Relaxed surfaces of LaGe4Co4K2 (I4/mmm)

Miller indices refer to the conventional cell with roughly a = 4.2 Å, c = 25.4 Å. A slab's termination, or an adsorbate's site, needn't be the most stable one. Unless it was free, the lattice is the bulk crystal's, which may come from another functional.

A (312) slab (40 Co, 40 Ge, 20 K and 10 La atoms), relaxed in r2SCAN+rVV10:
110
Lattice="13.0661 0 0 -2.5965 12.7907 0 0 0 28.5126" pbc="T T F"
K 7.734 2.382 6.264
Ge 4.232 3.21 7.795
K 1.301 4.707 8.039
K 7.978 8.29 8.088
Ge 10.541 1.51 8.283
Co -0.494 10.433 8.313
La 4.057 0.072 8.538
Ge 1.647 9.643 8.472
Ge 7.92 11.682 8.461
Co 5.745 10.665 8.586
Co 5.962 2.622 9.065
Ge 7.946 3.741 9.244
Co 12.353 2.54 9.256
Ge 1.404 1.63 9.528
Co 9.844 10.714 9.455
Co 3.475 10.455 9.561
La 7.931 0.431 9.769
K -1.177 7.822 9.866
Co 3.396 2.731 9.985
K 5.269 5.603 9.987
Ge -1.23 11.837 9.952
Co 9.914 2.881 10.123
Ge 5.313 9.116 10.244
Co 7.209 10.621 10.566
Co 0.79 10.68 10.621
Ge 11.844 4.217 10.696
La 11.821 0.414 11.037
Ge 5.282 1.755 11.045
K 2.554 7.852 11.269
Ge 9.199 9.482 11.316
Ge 2.749 11.875 11.269
Co 0.764 3.03 11.375
Co 7.29 2.982 11.426
K 9.165 5.814 11.564
Ge 2.772 4.166 11.827
Co -1.891 10.706 11.894
Co 4.691 10.703 11.93
Ge 9.273 1.982 12.212
La 2.694 0.55 12.362
Ge 6.622 11.939 12.452
Ge 0.079 9.659 12.672
Co 4.687 3.185 12.763
Co 11.216 3.204 12.75
K 6.654 8.028 12.862
K 0.143 5.927 13.046
Ge 6.656 4.389 13.235
Co 2.043 10.836 13.237
Co 8.589 10.846 13.19
Ge 0.091 2.105 13.453
La 6.639 0.703 13.666
Ge 10.558 12.053 13.724
Co 2.067 3.299 13.944
Co 8.618 3.326 14.026
Ge 4.009 9.696 13.963
K 10.556 8.25 14.148
K 4.019 6.041 14.365
Ge 10.566 4.596 14.549
Co 5.956 10.965 14.486
Co -0.559 10.993 14.568
La 10.532 0.798 14.847
Ge 4.016 2.239 14.789
Ge 1.418 12.186 15.06
Co 5.985 3.446 15.323
Co -0.534 3.456 15.276
Ge 7.919 9.902 15.278
K 1.366 8.365 15.467
K 7.921 6.264 15.651
Co 9.888 11.106 15.75
Ge 1.43 4.632 15.841
Co 3.358 11.088 15.762
Ge 7.952 2.352 16.061
La 1.411 0.951 16.151
Ge 5.302 12.309 16.3
Co 3.4 3.586 16.619
Co 9.883 3.588 16.583
Ge -1.264 10.125 16.686
K 5.409 8.477 16.948
Co 0.744 11.261 17.138
Co 7.284 11.309 17.086
Ge 11.826 2.417 17.244
Ge 5.376 4.81 17.197
K -1.045 6.44 17.244
La 5.35 1.087 17.476
Ge 9.292 12.537 17.467
Ge 2.731 10.075 17.817
Co 0.719 3.611 17.892
Co 7.366 3.67 17.947
Ge 9.261 5.176 18.268
Co 4.661 11.41 18.39
K 9.306 8.688 18.525
Co -1.887 11.561 18.527
Ge 2.738 2.455 18.561
K 2.686 6.469 18.647
La 9.24 1.069 18.743
Co 11.099 3.836 18.951
Ge 0.104 12.662 18.986
Co 4.731 3.577 19.058
Ge 6.629 10.549 19.269
Co 2.221 11.752 19.257
Co 8.613 11.669 19.448
Co 8.83 3.627 19.926
La 0.047 1.429 19.975
Ge -0.14 4.648 20.04
Ge 6.655 2.609 20.051
Co 2.002 3.858 20.2
Ge 4.034 12.781 20.23
K 6.597 6.002 20.423
K 0.208 9.585 20.474
Ge 10.342 11.081 20.718
K 6.84 11.909 22.249
